Relaxed structures from a DFT study of these cases:
- a Si dangling bond (backed by three Si, a model of the Pb1 centre) with added Cl near the interface of Si4O5N2 on Si(001)
- a Si dangling bond (backed by three Si, a model of the Pb1 centre) near the interface of Si4O5N2 on Si(001)

They can include metastable forms and reference structures, such as a clean host or a free molecule. Learned potentials proposed many of the starting structures, and made any amorphous part.

A periodic cell (ClH5N22O54Si154), relaxed in r2SCAN:
236
Lattice="11.5491 0 0 0 11.5491 0 -0.5436 -0.5228 28.8671" pbc="T T T"
O 10.848 7.204 0.103
O 3.307 11.315 0.363
O 0.409 11.393 0.381
Si 10.313 11.406 0.502
Si 9.287 3.828 0.557
O 5.147 6.042 0.608
Si 4.952 11.246 0.628
Si 2.198 3.569 0.655
Si 4.617 7.565 0.695
Si 5.192 3.294 0.815
Si 9.439 7.413 0.978
Si 1.864 11.359 1.187
Si 2.358 7.695 1.284
Si 9.553 1.781 1.804
O 5.672 8.105 1.81
Si 9.585 9.553 1.95
Si 5.468 5.236 2.045
Si 1.765 5.547 2.017
Si 5.491 1.468 2.127
Si 9.365 5.5 2.226
Si 1.854 1.855 2.258
Si 5.588 9.685 2.298
Si 1.874 9.522 2.61
Si 7.586 1.73 3.266
Si 11.351 1.87 3.41
Si 7.387 5.607 3.427
Si 11.386 5.566 3.434
Si 7.662 9.665 3.405
Si 3.644 5.587 3.504
Si 3.72 1.749 3.645
Si 11.323 9.47 3.572
Si 3.799 9.611 3.842
Si 7.498 3.656 4.745
Si 7.51 7.616 4.713
Si 11.357 -0.074 4.808
Si 7.605 -0.049 4.831
Si 11.353 7.497 4.835
Si 3.704 3.712 4.924
Si 11.374 3.709 4.865
Si 3.721 7.523 4.904
Si 3.695 -0.044 5.111
Si 9.483 -0.081 6.221
Si 1.746 3.692 6.239
Si 5.65 3.691 6.229
Si 9.415 3.711 6.175
Si 1.742 7.541 6.197
Si 9.408 7.536 6.157
Si 5.662 7.56 6.208
Si 1.683 -0.102 6.259
Si 5.702 -0.09 6.266
Si 1.715 9.486 7.54
Si 9.449 9.49 7.52
Si 1.731 1.792 7.62
Si 5.647 1.797 7.625
Si 9.457 1.814 7.595
Si 1.751 5.635 7.586
Si 5.663 5.635 7.575
Si 9.421 5.635 7.558
Si 5.629 9.494 7.566
Si 3.686 1.764 8.93
Si 3.704 5.64 8.925
Si 11.361 5.639 8.935
Si 3.655 9.504 8.876
Si 7.546 9.499 8.925
Si 11.363 9.494 8.91
Si 7.548 1.783 8.975
Si 11.374 1.792 8.97
Si 7.543 5.636 8.973
Si -0.17 -0.153 10.318
Si 3.662 -0.16 10.288
Si 7.528 -0.149 10.332
Si -0.168 3.705 10.307
Si 3.689 3.685 10.271
Si 7.531 3.697 10.306
Si -0.169 7.596 10.278
Si 3.664 7.604 10.259
Si 7.538 7.592 10.294
Si 1.777 3.665 11.645
Si 5.599 3.692 11.643
Si 9.447 3.653 11.635
Si 9.469 7.614 11.638
Si 5.585 7.667 11.616
Si 1.767 -0.165 11.691
Si 5.565 -0.155 11.668
Si 9.461 -0.148 11.691
Si 1.751 7.566 11.659
Si 9.486 5.623 12.853
Si 5.537 5.703 12.855
Si 5.561 1.761 13.024
Si 1.757 5.594 12.968
Si 1.747 1.759 13.065
Si 9.446 1.765 13.066
Si 1.805 9.468 13.083
Si 5.614 9.53 13.116
Si 9.451 9.501 13.082
Si 7.516 5.778 14.047
Si -0.211 5.44 14.256
Si 3.693 5.677 14.313
Si -0.182 1.709 14.448
Si 7.478 1.723 14.386
Si 3.673 1.812 14.443
Si -0.15 9.423 14.403
Si 3.711 9.462 14.531
Si 7.555 9.63 14.518
Si 7.321 3.858 15.285
Si -0.126 7.366 15.529
Si 7.523 7.554 15.591
Si 3.607 3.809 15.748
Si -0.187 -0.237 15.816
Si 3.732 -0.101 15.823
Si -0.267 3.612 15.841
Si 3.727 7.476 15.875
Si 7.616 -0.015 16.064
Si 9.058 3.854 16.745
Si 5.617 4.444 16.801
Si 9.481 7.085 16.769
Si 5.77 6.798 16.942
Si 1.679 6.875 16.93
Si 1.743 0.17 17.031
H 1.728 1.668 17.047
Si 1.7 4.367 17.069
Si 5.574 -0.048 17.32
N 9.275 5.428 17.395
Si 9.674 -0.044 17.48
O 8.295 2.76 17.784
O 1.36 7.842 18.227
O 5.354 10.101 18.215
O 6.032 3.95 18.349
N 5.643 1.337 18.438
N 9.767 7.625 18.411
O 10.23 1.115 18.535
O 1.987 3.692 18.548
O 6.261 6.974 18.502
O 9.465 10.226 18.46
Si 6.893 2.595 18.613
Si 9.69 5.994 18.932
Si 1.836 -0.068 19.364
O 11.125 5.421 19.427
Si 9.376 8.925 19.419
N 3.551 -0.118 19.622
O 3.403 8.652 19.57
Si 4.418 9.924 19.558
Si 1.793 8.36 19.689
Si 4.532 1.306 19.801
Si 7.121 7.047 19.876
Si 10.857 1.314 20.04
N 1.035 1.473 19.954
Si 1.917 3.021 20.028
N 7.788 8.648 20.007
O 7.394 2.312 20.117
N 8.462 5.898 20.098
N 1.172 9.977 20.051
N 3.475 2.509 20.579
O 1.335 7.081 20.669
O 7.548 -0.315 20.791
Si 0.427 5.676 20.794
O 10.357 9.013 20.761
O 5.404 9.687 20.817
O 10.586 -0.018 20.905
O 10.139 2.492 20.902
H 6.13 6.814 20.926
O 1.309 4.274 20.961
Si 7.01 9.731 21.064
Si 7.04 1.168 21.236
Si -0.118 10.182 21.175
N 5.36 1.141 21.354
Si 8.985 5.619 21.704
N 10.716 5.823 21.987
H 2.891 0.507 22.093
Si 3.871 1.595 22.083
O 8.585 4.137 22.217
Si 9.236 2.661 22.266
O 7.993 1.625 22.459
O 8.091 6.686 22.532
O 7.325 9.268 22.599
O 0.531 10.37 22.658
O 5.651 7.42 23.348
Si 7.236 7.811 23.306
O 10.154 2.454 23.572
O 3.939 2.026 23.657
H 1.065 4.556 23.733
Si 10.934 6.143 23.666
O 10.81 7.748 23.929
N 0.813 5.391 24.248
Si 0.991 10.88 24.153
H 6.994 4.415 24.256
O 3.241 8.107 24.258
O 2.501 -0.087 24.37
O 9.625 5.546 24.438
O 0.04 0.548 24.608
Si 4.7 7.505 24.654
Si 3.575 1.011 24.92
Si 10.472 1.657 24.939
N 7.837 7.737 24.909
N 7.062 4.943 25.116
N 0.847 9.459 25.094
Si 10.863 8.724 25.234
O 4.562 6.015 25.329
Si 8.347 6.059 25.294
O 4.914 0.243 25.415
O 9.775 9.914 25.357
Si 2.189 8.484 25.458
O 9.196 0.909 25.604
N 5.374 8.584 25.819
Si 1.319 5.503 25.896
O 11.008 2.754 25.983
Si 7.053 8.805 26.034
N 7.272 10.529 26.042
O 3.023 1.911 26.148
Si 5.692 5.132 26.127
O 1.794 7.031 26.051
Si 8.907 10.989 26.227
O 2.449 4.43 26.349
O 10.729 7.804 26.54
O 2.966 9.373 26.554
Si 5.925 -0.102 26.656
N 5.077 3.655 26.767
N 8.802 6.059 26.927
Si 3.384 3.269 26.997
N -0.004 5.226 26.98
Si 4.426 9.085 27.15
O 6.47 1.282 27.306
Si -0.396 3.593 27.348
O 6.233 6.021 27.386
Si 10.399 6.444 27.364
O 7.45 8.337 27.545
O 9.288 10.958 27.812
Si 6.067 2.75 27.909
Si 7.584 6.742 27.93
N 5.077 10.517 27.874
O 0.718 2.816 28.214
O 4.295 7.889 28.219
O 9.886 3.574 28.319
O 7.425 3.439 28.458
Cl 1.087 8.155 28.488
N 3.185 3.003 28.723

A periodic cell (ClH5N22O54Si154), relaxed in HSE06:
236
Lattice="11.5491 0 0 0 11.5491 0 -0.5436 -0.5228 28.8671" pbc="T T T"
O 10.851 7.194 0.105
O 3.307 11.312 0.385
O 0.407 11.387 0.404
Si 10.314 11.406 0.526
Si 9.292 3.819 0.565
O 5.156 6.052 0.634
Si 4.949 11.245 0.639
Si 2.201 3.577 0.666
Si 4.627 7.572 0.724
Si 5.182 3.304 0.822
Si 9.447 7.413 0.977
Si 1.864 11.355 1.202
Si 2.371 7.692 1.321
Si 9.562 1.782 1.825
O 5.68 8.113 1.837
Si 1.777 5.545 2.044
Si 9.591 9.55 1.964
Si 5.489 1.474 2.132
Si 5.469 5.24 2.063
Si 9.372 5.5 2.229
Si 1.862 1.857 2.266
Si 5.591 9.691 2.316
Si 1.877 9.526 2.631
Si 7.588 1.733 3.273
Si 11.36 1.875 3.423
Si 7.395 5.606 3.437
Si 11.39 5.569 3.446
Si 7.668 9.667 3.416
Si 3.65 5.592 3.524
Si 11.325 9.472 3.588
Si 3.725 1.753 3.655
Si 3.804 9.619 3.858
Si 7.516 7.618 4.72
Si 11.363 -0.069 4.818
Si 7.611 -0.045 4.839
Si 7.504 3.656 4.754
Si 11.357 7.498 4.847
Si 3.712 3.715 4.936
Si 11.38 3.713 4.877
Si 3.726 7.529 4.917
Si 3.702 -0.036 5.125
Si 9.489 -0.075 6.229
Si 1.753 3.697 6.248
Si 5.658 3.693 6.239
Si 9.42 3.713 6.183
Si 1.747 7.545 6.205
Si 9.412 7.539 6.165
Si 5.669 7.564 6.215
Si 1.687 -0.097 6.266
Si 5.71 -0.085 6.274
Si 1.721 9.49 7.545
Si 9.454 9.495 7.525
Si 1.736 1.796 7.626
Si 5.655 1.801 7.633
Si 9.463 1.818 7.603
Si 1.758 5.639 7.593
Si 5.67 5.639 7.581
Si 9.426 5.638 7.564
Si 5.636 9.499 7.571
Si 3.692 1.767 8.933
Si 3.711 5.645 8.929
Si 11.366 5.644 8.939
Si 3.661 9.509 8.879
Si 7.553 9.505 8.928
Si 11.369 9.501 8.913
Si -0.169 1.796 8.975
Si 7.556 1.787 8.981
Si 7.549 5.641 8.977
Si 3.668 -0.156 10.291
Si -0.164 -0.148 10.321
Si 7.535 -0.145 10.336
Si -0.161 3.711 10.308
Si 3.696 3.69 10.271
Si 7.538 3.702 10.308
Si -0.163 7.602 10.279
Si 3.67 7.611 10.261
Si 7.545 7.598 10.296
Si 1.784 3.672 11.644
Si 5.606 3.695 11.641
Si 9.455 3.659 11.635
Si 9.476 7.622 11.638
Si 5.591 7.674 11.615
Si 1.773 -0.159 11.693
Si 5.572 -0.15 11.669
Si 9.468 -0.142 11.693
Si 1.756 7.573 11.659
Si 9.495 5.63 12.849
Si 5.542 5.707 12.847
Si 5.569 1.766 13.021
Si 1.764 5.601 12.965
Si 1.754 1.767 13.063
Si 9.453 1.772 13.064
Si 1.81 9.474 13.084
Si 5.621 9.534 13.116
Si 9.457 9.507 13.083
Si 7.522 5.784 14.034
Si -0.203 5.449 14.252
Si 3.702 5.681 14.305
Si -0.175 1.719 14.444
Si 7.485 1.729 14.382
Si 3.68 1.818 14.438
Si -0.145 9.43 14.403
Si 3.717 9.465 14.528
Si 7.56 9.636 14.517
Si 7.33 3.867 15.274
Si -0.119 7.371 15.529
Si 7.531 7.553 15.579
Si 3.614 3.816 15.738
Si -0.183 -0.225 15.809
Si 3.733 -0.095 15.816
Si -0.262 3.624 15.833
Si 3.74 7.474 15.865
Si 7.618 -0.006 16.06
Si 9.062 3.863 16.739
Si 5.625 4.45 16.786
Si 9.484 7.083 16.762
Si 5.783 6.8 16.935
Si 1.694 6.875 16.919
Si 1.747 0.193 17.019
H 1.73 1.692 17.014
Si 1.708 4.372 17.057
Si 5.57 -0.036 17.316
N 9.283 5.432 17.397
Si 9.677 -0.035 17.474
O 8.29 2.762 17.764
O 1.391 7.837 18.22
O 5.351 10.118 18.21
O 6.033 3.95 18.33
N 5.638 1.348 18.427
N 9.756 7.634 18.399
O 9.466 10.231 18.442
O 10.231 1.116 18.536
O 1.988 3.702 18.537
O 6.281 6.982 18.491
Si 6.892 2.599 18.597
Si 9.69 6.01 18.933
Si 1.84 -0.053 19.353
O 11.123 5.446 19.433
Si 9.379 8.937 19.407
N 3.553 -0.103 19.612
O 3.414 8.668 19.571
Si 4.421 9.942 19.555
Si 1.808 8.368 19.68
Si 4.531 1.321 19.792
N 1.039 1.485 19.94
Si 7.131 7.066 19.87
Si 10.863 1.315 20.036
Si 1.917 3.034 20.017
N 7.795 8.666 20.005
N 1.184 9.986 20.035
O 7.397 2.31 20.097
N 8.469 5.92 20.103
N 3.473 2.517 20.572
O 1.343 7.096 20.664
O 10.372 9.024 20.738
O 7.549 -0.305 20.81
Si 0.431 5.696 20.793
O 5.409 9.706 20.809
O 10.607 -0.018 20.898
O 10.144 2.479 20.913
O 1.311 4.291 20.947
H 6.133 6.838 20.917
Si 7.011 9.74 21.066
Si 7.037 1.182 21.226
Si -0.101 10.185 21.162
N 5.359 1.161 21.337
Si 8.993 5.634 21.706
N 10.724 5.848 21.99
H 2.897 0.509 22.083
Si 3.871 1.602 22.073
O 8.611 4.146 22.207
Si 9.238 2.664 22.268
O 7.978 1.65 22.451
O 8.083 6.686 22.536
O 7.315 9.263 22.595
O 0.546 10.365 22.647
Si 7.226 7.811 23.306
O 5.643 7.423 23.355
O 3.947 2.022 23.648
O 10.137 2.442 23.584
H 1.089 4.587 23.716
Si 10.933 6.154 23.671
O 10.806 7.754 23.95
Si 0.994 10.878 24.144
H 7 4.412 24.273
N 0.807 5.396 24.253
O 3.243 8.099 24.274
O 2.495 -0.071 24.364
O 9.62 5.558 24.432
O 0.029 0.534 24.595
Si 4.703 7.504 24.667
Si 3.578 1.017 24.915
Si 10.47 1.643 24.945
N 7.825 7.742 24.91
N 7.068 4.947 25.126
N 0.855 9.459 25.091
O 4.576 6.017 25.341
Si 8.347 6.071 25.292
Si 10.871 8.726 25.254
O 4.906 0.237 25.419
O 9.776 9.903 25.399
Si 2.189 8.477 25.467
O 9.203 0.896 25.622
N 5.37 8.585 25.834
Si 1.315 5.499 25.898
O 11.016 2.732 25.993
Si 7.048 8.808 26.041
O 3.039 1.925 26.14
Si 5.703 5.136 26.139
O 1.786 7.027 26.057
N 7.269 10.531 26.059
Si 8.906 10.985 26.255
O 2.448 4.432 26.351
O 10.754 7.804 26.557
O 2.962 9.354 26.571
Si 5.913 -0.104 26.663
N 5.081 3.664 26.78
N 8.811 6.074 26.922
Si 3.389 3.278 26.999
N -0.01 5.215 26.976
Si 4.423 9.081 27.167
O 6.446 1.282 27.313
Si -0.401 3.584 27.351
O 6.247 6.018 27.399
Si 10.407 6.442 27.367
O 7.452 8.338 27.546
O 9.277 10.963 27.841
Si 6.059 2.749 27.922
Si 7.596 6.748 27.928
N 5.068 10.517 27.884
O 0.707 2.83 28.238
O 9.871 3.559 28.307
O 4.3 7.899 28.251
O 7.417 3.415 28.489
Cl 1.099 8.128 28.52
N 3.181 3.013 28.724
